Relaxed structures: P63/mmc Co(10-10) on R-3m KTbS2(10-11)

6 cells of Co(10-10) on 2 of KTbS2(10-11), with [1-210] along [01-1-1]; the film is strained by +4.3% and −3.6% in the plane and −0.4% along its normal. The learned potential PET-MAD placed the film on the substrate, for up to three pairs of terminations. DFT then relaxed up to 6 Å on each side of the interface, with the rest of the substrate held and the rest of the film rigid, and the same atoms of each slab alone.

The interface (72 Co, 12 K, 24 S and 12 Tb atoms), relaxed in r2SCAN+rVV10:
120
Lattice="-2.0191 7.3692 0 -8.0765 0 0 0 0 46.08" pbc="T T F"
K -6.082 4.33 6.684
S -8.041 6.51 7.518
S -4.073 6.447 7.559
Tb -8.092 0.411 8.587
Tb -4.024 0.489 8.635
S -6.077 2.276 9.312
S -1.999 2.213 9.373
K -3.995 4.539 10.087
K -8.118 4.555 10.066
S -6.068 6.871 11.083
S -2.008 6.871 11.072
Tb -6.06 1.228 11.904
Tb -2.015 1.21 11.912
S -8.076 2.85 12.818
S -4.038 2.85 12.818
K -6.057 5.156 13.629
K -2.019 5.156 13.629
S -6.057 0.093 14.44
S -2.019 0.093 14.44
Tb -8.076 1.748 15.355
Tb -4.038 1.748 15.355
S -6.057 3.403 16.271
S -2.019 3.403 16.271
K -8.076 5.71 17.082
K -4.038 5.71 17.082
S -8.076 0.646 17.893
S -4.038 0.646 17.893
Tb -6.057 2.302 18.808
Tb -2.019 2.302 18.808
S -8.076 3.957 19.724
S -4.038 3.957 19.724
K -6.057 6.263 20.535
K -2.019 6.263 20.535
S -6.057 1.2 21.346
S -2.019 1.2 21.346
Tb -4.035 2.859 22.233
Tb -8.075 2.86 22.266
S -2.028 4.433 23.163
S -6.074 4.439 23.329
K -8.323 6.779 23.652
K -3.832 6.743 24.009
S -3.887 1.594 24.623
S -8.093 1.696 24.714
Tb -5.912 2.825 25.773
Tb -1.941 3.286 25.765
K -6.46 6.422 25.833
S -4.188 4.758 26.353
S -9.228 5.816 26.476
Co -8.144 4.698 28.066
Co -8.839 7.282 28.11
Co -3.146 1.116 28.223
Co -7.545 2.317 28.226
Co -3.833 3.517 28.174
Co -4.483 6.02 28.177
Co -0.953 0.477 28.784
Co -5.353 1.705 28.754
Co -1.657 2.922 28.779
Co -6.038 4.166 28.806
Co -2.249 5.388 28.758
Co -6.655 6.649 28.871
Co -7.843 3.574 30.247
Co -4.118 4.787 30.207
Co -8.501 5.989 30.183
Co -7.152 1.067 30.26
Co -3.474 2.326 30.266
Co -4.791 7.237 30.263
Co -4.975 0.491 30.916
Co -1.262 1.705 30.891
Co -5.655 2.937 30.902
Co -1.958 4.156 30.896
Co -6.314 5.386 30.924
Co -2.608 6.607 30.887
Co -8.175 4.782 32.35
Co -8.842 7.224 32.347
Co -3.117 1.096 32.362
Co -7.498 2.322 32.357
Co -3.805 3.555 32.357
Co -4.463 6.008 32.354
Co -0.928 0.48 33.026
Co -5.31 1.705 33.033
Co -1.609 2.932 33.027
Co -5.984 4.166 33.036
Co -2.281 5.392 33.028
Co -6.655 6.62 33.036
Co -7.16 1.093 34.458
Co -3.458 2.322 34.458
Co -7.833 3.55 34.458
Co -4.131 4.778 34.458
Co -8.506 6.006 34.458
Co -4.804 7.235 34.458
Co -4.973 0.479 35.167
Co -1.271 1.708 35.167
Co -5.646 2.936 35.167
Co -1.944 4.164 35.167
Co -6.319 5.392 35.167
Co -2.617 6.62 35.167
Co -3.122 1.093 36.586
Co -7.497 2.322 36.586
Co -3.795 3.55 36.586
Co -8.17 4.778 36.586
Co -4.468 6.006 36.586
Co -8.843 7.235 36.586
Co -0.934 0.479 37.295
Co -5.309 1.708 37.295
Co -1.607 2.936 37.295
Co -5.982 4.164 37.295
Co -2.28 5.392 37.295
Co -6.655 6.62 37.295
Co -7.16 1.093 38.714
Co -3.458 2.322 38.714
Co -7.833 3.55 38.714
Co -4.131 4.778 38.714
Co -8.506 6.006 38.714
Co -4.804 7.235 38.714
Co -4.973 0.479 39.423
Co -1.271 1.708 39.423
Co -5.646 2.936 39.423
Co -1.944 4.164 39.423
Co -6.319 5.392 39.423
Co -2.617 6.62 39.423

The slab of R-3m KTbS2(10-11) alone (12 K, 24 S and 12 Tb atoms), relaxed in r2SCAN+rVV10:
48
Lattice="-2.0191 7.3692 0 -8.0765 0 0 0 0 34.56" pbc="T T F"
K -6.082 4.33 6.878
S -8.041 6.51 7.711
S -4.073 6.447 7.753
Tb -8.092 0.411 8.78
Tb -4.024 0.489 8.828
S -6.077 2.276 9.505
S -1.999 2.213 9.566
K -3.995 4.539 10.28
K -8.118 4.555 10.259
S -6.068 6.871 11.276
S -2.008 6.871 11.265
Tb -6.06 1.228 12.097
Tb -2.015 1.21 12.105
S -8.076 2.85 13.011
S -4.038 2.85 13.011
K -6.057 5.156 13.822
K -2.019 5.156 13.822
S -6.057 0.093 14.633
S -2.019 0.093 14.633
Tb -8.076 1.748 15.549
Tb -4.038 1.748 15.549
S -6.057 3.403 16.464
S -2.019 3.403 16.464
K -8.076 5.71 17.275
K -4.038 5.71 17.275
S -8.076 0.646 18.086
S -4.038 0.646 18.086
Tb -6.057 2.302 19.002
Tb -2.019 2.302 19.002
S -8.076 3.957 19.917
S -4.038 3.957 19.917
K -6.057 6.263 20.728
K -2.019 6.263 20.728
S -6.057 1.2 21.539
S -2.019 1.2 21.539
Tb -8.079 2.84 22.447
Tb -4.036 2.824 22.45
S -6.046 4.557 23.286
S -2.031 4.559 23.297
K -8.121 6.889 24.283
K -3.993 6.873 24.306
S -8.098 1.835 24.997
S -4.021 1.771 25.064
Tb -6.073 3.572 25.732
Tb -2.005 3.637 25.774
S -4.071 4.935 26.85
S -8.044 4.988 26.816
K -6.039 7.1 27.706

The strained slab of P63/mmc Co(10-10) alone (72 Co atoms), relaxed in r2SCAN+rVV10:
72
Lattice="-2.0191 7.3692 0 -8.0765 0 0 0 0 25.6" pbc="T T F"
Co -3.126 1.095 7.238
Co -7.501 2.323 7.238
Co -3.799 3.551 7.238
Co -8.174 4.779 7.238
Co -4.472 6.007 7.238
Co -8.847 7.236 7.238
Co -0.939 0.481 7.814
Co -5.313 1.709 7.814
Co -1.612 2.937 7.814
Co -5.987 4.165 7.814
Co -2.285 5.393 7.814
Co -6.66 6.622 7.814
Co -7.164 1.095 9.276
Co -3.463 2.323 9.276
Co -7.837 3.551 9.276
Co -4.136 4.779 9.276
Co -8.51 6.007 9.276
Co -4.809 7.236 9.276
Co -4.977 0.48 9.94
Co -1.275 1.709 9.94
Co -5.65 2.937 9.94
Co -1.948 4.165 9.94
Co -6.323 5.393 9.94
Co -2.621 6.621 9.94
Co -3.126 1.095 11.403
Co -7.501 2.323 11.403
Co -3.799 3.551 11.403
Co -8.174 4.779 11.403
Co -4.472 6.007 11.403
Co -8.847 7.236 11.403
Co -0.939 0.48 12.078
Co -5.313 1.709 12.078
Co -1.612 2.937 12.078
Co -5.987 4.165 12.078
Co -2.285 5.393 12.078
Co -6.66 6.621 12.078
Co -7.164 1.095 13.509
Co -3.463 2.323 13.509
Co -7.837 3.551 13.509
Co -4.136 4.779 13.509
Co -8.51 6.007 13.509
Co -4.809 7.236 13.509
Co -4.977 0.48 14.219
Co -1.275 1.709 14.219
Co -5.65 2.937 14.219
Co -1.948 4.165 14.219
Co -6.323 5.393 14.219
Co -2.621 6.621 14.219
Co -3.126 1.095 15.638
Co -7.501 2.323 15.638
Co -3.799 3.551 15.638
Co -8.174 4.779 15.638
Co -4.472 6.007 15.638
Co -8.847 7.236 15.638
Co -0.939 0.48 16.347
Co -5.313 1.709 16.347
Co -1.612 2.937 16.347
Co -5.987 4.165 16.347
Co -2.285 5.393 16.347
Co -6.66 6.621 16.347
Co -7.164 1.095 17.766
Co -3.463 2.323 17.766
Co -7.837 3.551 17.766
Co -4.136 4.779 17.766
Co -8.51 6.007 17.766
Co -4.809 7.236 17.766
Co -4.977 0.48 18.476
Co -1.275 1.709 18.476
Co -5.65 2.937 18.476
Co -1.948 4.165 18.476
Co -6.323 5.393 18.476
Co -2.621 6.621 18.476
